Relaxed structures: C2/c Y2MoO6(010) on C2/c BiVO4(010)

1 cell of Y2MoO6(010) on 3 of BiVO4(010), with [001] along [101]; the film is strained by −0.9% and −4.2% in the plane and +2.0% along its normal. The learned potential PET-MAD placed the film on the substrate, for up to three pairs of terminations. DFT then relaxed up to 6 Å on each side of the interface, with the rest of the substrate held and the rest of the film rigid, and the same atoms of each slab alone.

The interface (24 Bi, 16 Mo, 192 O, 24 V and 32 Y atoms), relaxed in r2SCAN+rVV10:
288
Lattice="0.0016 5.1177 0 -15.3312 0 0 0 0 60.48" pbc="T T F"
O -12.925 1.825 7.849
O -7.815 1.825 7.849
O -2.704 1.825 7.849
O -15.208 3.327 7.879
O -10.098 3.327 7.879
O -4.987 3.327 7.879
V -14.056 2.559 8.805
V -8.946 2.559 8.805
V -3.836 2.559 8.805
Bi -11.488 5.098 8.836
Bi -6.378 5.098 8.836
Bi -1.267 5.098 8.836
O -14.88 1.229 9.691
O -9.769 1.229 9.691
O -4.659 1.229 9.691
O -13.221 3.873 9.702
O -8.11 3.873 9.702
O -3 3.873 9.702
O -12.256 1.259 10.647
O -7.146 1.259 10.647
O -2.035 1.259 10.647
O -10.739 3.86 10.648
O -5.629 3.86 10.648
O -0.518 3.86 10.648
V -11.501 2.558 11.547
V -6.391 2.558 11.547
V -1.28 2.558 11.547
Bi -14.051 0.001 11.551
Bi -8.941 0.001 11.551
Bi -3.83 0.001 11.551
O -10.263 1.871 12.487
O -5.153 1.871 12.487
O -0.042 1.871 12.487
O -12.734 3.245 12.492
O -7.624 3.245 12.492
O -2.513 3.245 12.492
O -12.775 0.724 13.579
O -7.665 0.724 13.579
O -2.555 0.724 13.579
O -10.22 4.394 13.579
O -5.109 4.394 13.579
O 0.001 4.394 13.579
V -11.498 0 14.495
V -6.388 0 14.495
V -1.278 0 14.495
Bi -14.053 2.559 14.5
Bi -8.942 2.559 14.5
Bi -3.832 2.559 14.5
O -10.785 1.271 15.417
O -5.675 1.271 15.417
O -0.565 1.271 15.417
O -12.21 3.847 15.417
O -7.099 3.847 15.417
O -1.989 3.847 15.417
O -13.34 1.271 16.485
O -8.23 1.271 16.485
O -3.12 1.271 16.485
O -14.765 3.847 16.485
O -9.655 3.847 16.485
O -4.544 3.847 16.485
V -14.054 0 17.407
V -8.943 0 17.407
V -3.833 0 17.407
Bi -11.498 2.559 17.401
Bi -6.387 2.559 17.401
Bi -1.277 2.559 17.401
O -10.22 0.724 18.323
O -5.11 0.724 18.323
O 0.001 0.724 18.323
O -12.775 4.394 18.323
O -7.665 4.394 18.323
O -2.554 4.394 18.323
O -12.776 1.835 19.361
O -7.665 1.835 19.361
O -2.555 1.835 19.361
O -10.219 3.282 19.361
O -5.109 3.282 19.361
O 0.001 3.282 19.361
Bi -11.498 0 20.282
Bi -6.388 0 20.282
Bi -1.278 0 20.282
V -14.053 2.559 20.277
V -8.942 2.559 20.277
V -3.832 2.559 20.277
O -14.766 1.288 21.199
O -9.655 1.288 21.199
O -4.545 1.288 21.199
O -13.34 3.83 21.199
O -8.229 3.83 21.199
O -3.119 3.83 21.199
O -12.211 1.288 22.267
O -7.1 1.288 22.267
O -1.99 1.288 22.267
O -10.784 3.829 22.267
O -5.674 3.829 22.267
O -0.564 3.829 22.267
Bi -14.054 0 23.184
Bi -8.943 0 23.184
Bi -3.833 0 23.184
V -11.498 2.559 23.189
V -6.387 2.559 23.189
V -1.277 2.559 23.189
O -10.22 1.835 24.105
O -5.11 1.835 24.105
O 0 1.835 24.105
O -12.775 3.282 24.105
O -7.664 3.282 24.105
O -2.554 3.282 24.105
O -12.777 0.711 25.111
O -7.644 0.741 25.134
O -10.218 4.407 25.112
O -0.019 4.376 25.135
O -2.585 0.742 25.155
O -5.078 4.377 25.158
V -11.499 0.001 26.014
Bi -3.833 2.561 26.032
V -6.362 0.029 26.06
Bi -14.1 2.553 26.059
Bi -8.896 2.567 26.06
V -1.303 5.09 26.059
O -10.805 1.286 26.931
O -12.193 3.834 26.93
O -0.571 1.217 26.986
O -5.66 1.285 26.965
O -2.006 3.834 26.961
O -7.096 3.904 26.987
O -13.314 1.245 28.022
O -8.354 1.293 28.011
O -14.645 3.825 28.01
O -9.687 3.873 28.023
O -3.035 1.139 28.216
O -4.635 3.979 28.214
Bi -11.5 2.559 28.801
V -9.029 0.06 28.946
V -13.972 5.059 28.946
Bi -1.257 2.339 29.091
Bi -6.412 2.78 29.09
V -3.837 0.001 29.216
O -15.278 0.599 29.879
O -10.287 0.757 29.904
O -12.717 4.363 29.905
O -7.726 4.521 29.882
O -4.963 0.98 30.135
O -2.708 4.145 30.139
O -12.785 1.75 30.84
O -10.217 3.372 30.84
O -5.471 3.556 30.849
O -2.197 1.57 30.853
O -7.855 1.852 31.063
O -15.146 3.27 31.064
Y -11.503 0.001 31.833
Y -6.461 0.101 31.798
Y -3.835 2.562 31.78
Y -1.211 5.02 31.798
Mo -13.883 2.441 32.041
Mo -9.119 2.679 32.04
O -15.068 1.294 32.821
O -7.933 3.824 32.824
O -9.875 1.282 32.88
O -13.127 3.838 32.884
O -4.973 1.218 33.074
O -2.702 3.908 33.077
O -12.62 1.293 33.377
O -10.382 3.829 33.375
O -2.238 1.37 33.627
O -5.436 3.758 33.626
O -7.36 1.176 33.77
O -0.313 3.945 33.77
Mo -6.237 2.394 34.484
Mo -1.441 2.733 34.488
Y -3.84 0.005 34.567
Y -14.059 0.217 34.726
Y -8.948 4.907 34.725
Y -11.504 2.563 34.842
O -0.221 1.927 35.513
O -7.455 3.197 35.513
O -5.059 1.751 35.657
O -2.619 3.379 35.659
O -10.097 1.224 35.834
O -12.91 3.902 35.836
O -12.908 1.345 36.272
O -10.099 3.78 36.272
O -2.611 0.802 36.435
O -5.065 4.331 36.439
O -7.448 0.629 36.611
O -0.232 4.491 36.61
Y -11.503 0.005 37.255
Y -8.917 2.367 37.365
Y -14.089 2.756 37.367
Mo -1.468 0.158 37.648
Y -3.841 2.564 37.556
Mo -6.212 4.967 37.653
O -0.287 1.322 38.383
O -7.389 3.796 38.383
O -5.469 1.239 38.519
O -2.213 3.889 38.518
O -10.383 1.302 38.713
O -12.629 3.829 38.712
O -2.714 1.3 39.003
O -4.964 3.827 39.005
O -13.138 1.245 39.197
O -9.877 3.889 39.196
O -7.953 1.321 39.331
O -15.057 3.798 39.332
Mo -9.134 0.159 40.066
Mo -13.878 4.969 40.06
Y -11.507 2.565 40.16
Y -1.252 2.366 40.348
Y -6.425 2.758 40.349
Y -3.838 0.005 40.459
O -15.113 0.63 41.105
O -7.898 4.489 41.104
O -10.275 0.801 41.281
O -12.734 4.332 41.276
O -5.245 1.341 41.444
O -2.431 3.784 41.445
O -2.433 1.224 41.872
O -5.244 3.9 41.871
O -12.732 1.772 42.041
O -10.276 3.361 42.037
O -7.899 1.932 42.212
O -15.113 3.188 42.213
Y -3.836 2.564 42.857
Y -6.424 0.198 42.969
Y -1.25 4.926 42.967
Y -11.508 0.005 43.158
Mo -9.133 2.717 43.25
Mo -13.879 2.408 43.255
O -15.056 1.237 43.985
O -7.952 3.881 43.985
O -9.88 1.33 44.12
O -13.133 3.798 44.121
O -4.964 1.27 44.314
O -2.716 3.861 44.315
O -12.63 1.268 44.607
O -10.379 3.858 44.605
O -2.212 1.33 44.798
O -5.471 3.804 44.799
O -7.392 1.239 44.934
O -0.286 3.88 44.933
Mo -6.213 2.41 45.662
Mo -1.468 2.718 45.668
Y -3.842 0.006 45.762
Y -8.917 4.925 45.95
Y -14.091 0.2 45.951
Y -11.503 2.563 46.061
O -0.234 1.931 46.706
O -7.446 3.189 46.707
O -5.07 1.773 46.878
O -2.608 3.36 46.883
O -10.097 1.225 47.047
O -12.91 3.9 47.046
O -12.915 1.34 47.459
O -10.085 3.776 47.49
O -2.619 0.83 47.665
O -5.055 4.347 47.693
O -7.431 0.656 47.819
O -0.209 4.478 47.87
Y -11.517 5.107 48.47
Y -8.898 2.352 48.552
Y -14.079 2.717 48.578
Y -3.817 2.64 48.768
Mo -1.454 0.193 48.863
Mo -6.207 5.014 48.877
O -7.344 3.753 49.511
O -5.404 1.323 49.67
O -0.204 1.264 49.675
O -2.185 3.971 49.747
O -10.195 1.148 49.877
O -12.571 3.642 49.865
O -2.651 1.433 50.202
O -12.865 0.989 50.32
O -4.962 3.952 50.314
O -9.85 3.76 50.525
O -7.767 1.145 50.572
O -14.992 3.726 50.852
Mo -9.025 0.052 51.332
Y -11.41 2.376 51.253
Y -6.403 2.695 51.413
Mo -13.646 4.793 51.373
Y -3.828 0.281 51.664
Y -1.028 1.968 51.675
O -7.881 4.225 52.32
O -14.467 0.887 52.374
O -10.023 0.916 52.492
O -4.97 1.78 52.542
O -12.566 3.956 52.493
O -1.992 0.438 52.635

The strained slab of C2/c Y2MoO6(010) alone (16 Mo, 96 O and 32 Y atoms), relaxed in r2SCAN+rVV10:
144
Lattice="0.0016 5.1177 0 -15.3312 0 0 0 0 35.84" pbc="T T F"
O -2.421 1.266 7
O -5.256 3.863 6.999
O -12.846 1.587 7.06
O -10.159 3.542 7.059
O -8.053 1.646 7.251
O -14.954 3.481 7.253
Y -3.839 2.565 7.866
Y -6.42 0.036 8.037
Y -1.258 5.091 8.037
Mo -13.879 2.444 8.197
Mo -9.129 2.682 8.196
Y -11.505 0.004 8.276
O -15.102 1.34 8.962
O -7.904 3.782 8.964
O -9.971 1.353 9.115
O -13.037 3.772 9.118
O -4.982 1.264 9.207
O -2.698 3.867 9.209
O -12.653 1.256 9.665
O -10.355 3.869 9.664
O -2.209 1.334 9.861
O -5.47 3.797 9.862
O -7.363 1.167 9.996
O -0.317 3.958 9.997
Y -3.841 0.006 10.735
Mo -6.245 2.397 10.688
Mo -1.437 2.732 10.692
Y -14.078 0.213 10.973
Y -8.932 4.913 10.972
Y -11.506 2.564 11.068
O -0.22 1.932 11.724
O -7.461 3.193 11.723
O -5.048 1.742 11.836
O -2.634 3.389 11.837
O -10.096 1.222 12.065
O -12.916 3.905 12.067
O -12.914 1.346 12.512
O -10.097 3.78 12.512
O -2.614 0.803 12.662
O -5.067 4.332 12.666
O -7.45 0.63 12.838
O -0.234 4.491 12.837
Y -11.505 0.006 13.481
Y -8.919 2.368 13.592
Y -14.091 2.757 13.593
Y -3.843 2.565 13.783
Mo -1.471 0.159 13.875
Mo -6.215 4.968 13.88
O -0.289 1.323 14.61
O -7.392 3.797 14.61
O -5.471 1.24 14.745
O -2.215 3.89 14.745
O -10.385 1.303 14.94
O -12.631 3.83 14.938
O -2.716 1.3 15.229
O -4.966 3.828 15.231
O -13.14 1.246 15.424
O -9.879 3.89 15.422
O -7.955 1.322 15.557
O -15.059 3.799 15.559
Mo -9.136 0.159 16.293
Mo -13.88 4.97 16.287
Y -11.509 2.565 16.387
Y -1.254 2.367 16.575
Y -6.427 2.759 16.576
Y -3.84 0.005 16.686
O -15.115 0.631 17.332
O -7.9 4.49 17.33
O -10.277 0.802 17.508
O -12.737 4.333 17.503
O -5.248 1.342 17.671
O -2.433 3.784 17.672
O -2.435 1.225 18.099
O -5.246 3.901 18.098
O -12.734 1.773 18.268
O -10.278 3.361 18.264
O -7.901 1.933 18.439
O -15.115 3.189 18.439
Y -3.838 2.565 19.083
Y -6.427 0.198 19.195
Y -1.253 4.927 19.194
Y -11.51 0.006 19.384
Mo -13.881 2.409 19.482
Mo -9.135 2.717 19.476
O -15.058 1.238 20.211
O -7.954 3.881 20.212
O -9.882 1.331 20.346
O -13.136 3.799 20.347
O -4.966 1.271 20.54
O -2.718 3.861 20.541
O -12.633 1.269 20.833
O -10.381 3.859 20.831
O -2.214 1.331 21.024
O -5.473 3.804 21.025
O -7.395 1.24 21.161
O -0.289 3.881 21.159
Mo -6.215 2.411 21.889
Mo -1.47 2.718 21.895
Y -3.844 0.006 21.988
Y -14.094 0.2 22.177
Y -8.919 4.926 22.176
Y -11.505 2.564 22.287
O -0.236 1.931 22.932
O -7.449 3.19 22.934
O -5.072 1.774 23.104
O -2.611 3.361 23.11
O -10.1 1.225 23.273
O -12.912 3.901 23.273
O -12.917 1.34 23.685
O -10.088 3.776 23.716
O -2.621 0.831 23.891
O -5.057 4.348 23.92
O -7.433 0.656 24.045
O -0.211 4.479 24.097
Y -11.519 5.108 24.696
Y -8.901 2.352 24.779
Y -14.081 2.718 24.805
Y -3.819 2.641 24.994
Mo -1.456 0.193 25.089
Mo -6.209 5.014 25.103
O -7.347 3.753 25.738
O -5.406 1.323 25.897
O -0.207 1.265 25.901
O -2.187 3.972 25.974
O -10.197 1.149 26.104
O -12.573 3.642 26.091
O -2.654 1.434 26.428
O -12.867 0.99 26.547
O -4.964 3.953 26.541
O -7.769 1.145 26.799
O -9.852 3.761 26.752
O -14.995 3.726 27.079
Y -11.413 2.376 27.48
Mo -9.027 0.052 27.559
Y -6.405 2.696 27.64
Mo -13.648 4.793 27.6
Y -3.83 0.281 27.891
Y -1.03 1.968 27.901
O -7.883 4.226 28.546
O -14.469 0.888 28.601
O -10.025 0.917 28.719
O -12.568 3.957 28.72
O -4.972 1.78 28.769
O -1.994 0.439 28.862
